Relaxed surfaces of GeSnPAs3 (P2)

Miller indices refer to the conventional cell with roughly a = 7.5 Å, b = 5.6 Å, c = 7.5 Å, beta = 90.3°. A slab's termination, or an adsorbate's site, needn't be the most stable one. Unless it was free, the lattice is the bulk crystal's, which may come from another functional.

A (010) slab (12 As, 4 Ge, 4 P and 4 Sn atoms), relaxed in r2SCAN with the first 8 atoms held:
24
Lattice="7.5474 0 0 -0.0622 7.5844 0 0 0 22.8787" pbc="T T F"
P 0.086 1.105 10.145
P 7.399 6.479 10.145
As 3.645 2.569 10.296
As 3.84 5.016 10.296
As 2.554 0.093 12.583
As 1.184 3.684 12.623
As 6.301 3.9 12.623
As 4.931 7.491 12.583
As 2.555 0.103 7.133
As 4.93 7.481 7.133
As 1.185 3.676 7.18
As 6.3 3.909 7.18
Ge 1.85 1.861 8.732
Sn 5.656 1.883 8.731
Sn 1.829 5.702 8.731
Ge 5.636 5.723 8.732
Ge 1.85 1.865 14.154
Sn 5.651 1.887 14.184
Sn 1.834 5.697 14.184
Ge 5.636 5.719 14.154
P 0.094 1.102 15.58
P 7.391 6.482 15.58
As 3.632 2.57 15.751
As 3.853 5.014 15.751

A (001) slab (12 As, 4 Ge, 4 P and 4 Sn atoms), relaxed in r2SCAN with the first 10 atoms held:
24
Lattice="5.4432 0 0 0 7.5847 0 0 0 29.159" pbc="T T F"
As 3.898 3.972 12.02
Sn 0.009 1.962 12.681
Ge 5.439 5.799 12.669
As 3.858 7.575 13.361
As 1.57 5.108 14.472
As 1.57 2.662 14.687
As 3.858 0.196 15.798
Ge 5.439 1.971 16.49
Sn 0.009 5.808 16.478
As 3.898 3.798 17.139
As 5.278 0.229 7.415
As 2.116 3.694 8.134
Sn 0.516 5.808 8.864
Ge 0.548 1.87 8.975
As 4.186 3.767 9.544
P 1.646 1.137 10.917
P 1.561 6.54 11.049
P 1.561 1.23 18.11
P 1.646 6.633 18.242
As 4.186 4.004 19.615
Ge 0.548 5.9 20.184
Sn 0.516 1.963 20.295
As 2.116 4.077 21.025
As 5.278 7.542 21.744

A (011) slab (18 As, 6 Ge, 6 P and 6 Sn atoms), relaxed in r2SCAN with the first 14 atoms held:
36
Lattice="7.5847 0 0 0.0619 9.3052 0 0 0 27.1964" pbc="T T F"
As 4.984 0.955 11.227
As 3.674 4.479 11.555
As 0.072 3.369 12.306
Ge 1.847 4.855 13.184
Sn 5.684 4.852 13.202
P 6.48 7.276 13.194
P 1.105 7.121 13.305
As 7.451 1.391 13.732
As 3.848 0.328 14.549
Sn 1.838 1.773 15.423
Ge 5.676 1.755 15.42
As 2.539 4.313 15.516
As 4.984 4.139 15.642
As 3.674 7.663 15.97
As 3.52 1.394 7.137
As 0.046 0.117 7.867
P 6.624 3.954 8.65
Sn 5.564 1.563 8.682
Ge 1.845 1.529 8.814
P 1.022 3.802 8.912
As 7.482 7.468 9.314
As 3.917 6.447 10.116
Sn 1.886 7.87 10.991
Ge 5.731 7.883 11.01
As 2.539 1.096 11.167
As 0.091 6.574 16.68
P 6.423 1.187 17.615
Ge 1.858 8.036 17.601
Sn 5.699 8.067 17.576
P 1.042 1.005 17.727
As 7.512 4.553 18.045
Ge 5.321 4.959 19.148
As 3.753 3.298 19.305
Sn 1.817 4.938 19.921
As 2.552 7.514 19.936
As 4.966 7.223 19.975

A (110) slab (18 As, 6 Ge, 6 P and 6 Sn atoms), relaxed in r2SCAN with the first 14 atoms held:
36
Lattice="7.5474 0 0 -0.0622 9.3355 0 0 0 27.2398" pbc="T T F"
As 3.583 4.159 11.255
As 4.931 0.663 11.562
As 2.492 0.814 11.671
Sn 1.766 7.614 11.812
Ge 5.575 7.639 11.815
As 3.778 6.148 12.682
P 7.336 7.424 13.414
As 1.122 3.708 13.797
As 6.239 3.884 13.923
Ge 1.785 1.33 13.987
Sn 5.595 1.341 14.01
P -0.038 9.22 14.703
As 3.583 0.986 15.678
As 4.869 6.825 15.984
As 4.897 3.655 7.225
Sn 1.728 1.334 7.342
As 2.482 3.907 7.253
As 3.686 9.095 8.004
Ge 5.312 1.436 8.136
P 7.439 1.242 9.216
As 1.13 6.873 9.366
As 6.243 7.102 9.484
Ge 1.795 4.479 9.568
Sn 5.588 4.558 9.607
P 0.016 3.118 10.357
As 2.43 6.957 16.053
Sn 1.771 4.418 16.243
Ge 5.568 4.465 16.23
As 3.792 2.967 17.125
P 7.321 4.179 17.811
Ge 1.768 7.293 18.426
As 1.161 0.371 18.479
Sn 5.475 7.371 18.524
As 6.493 0.548 18.616
P 7.503 5.929 19.139
As 3.458 6.924 20.064
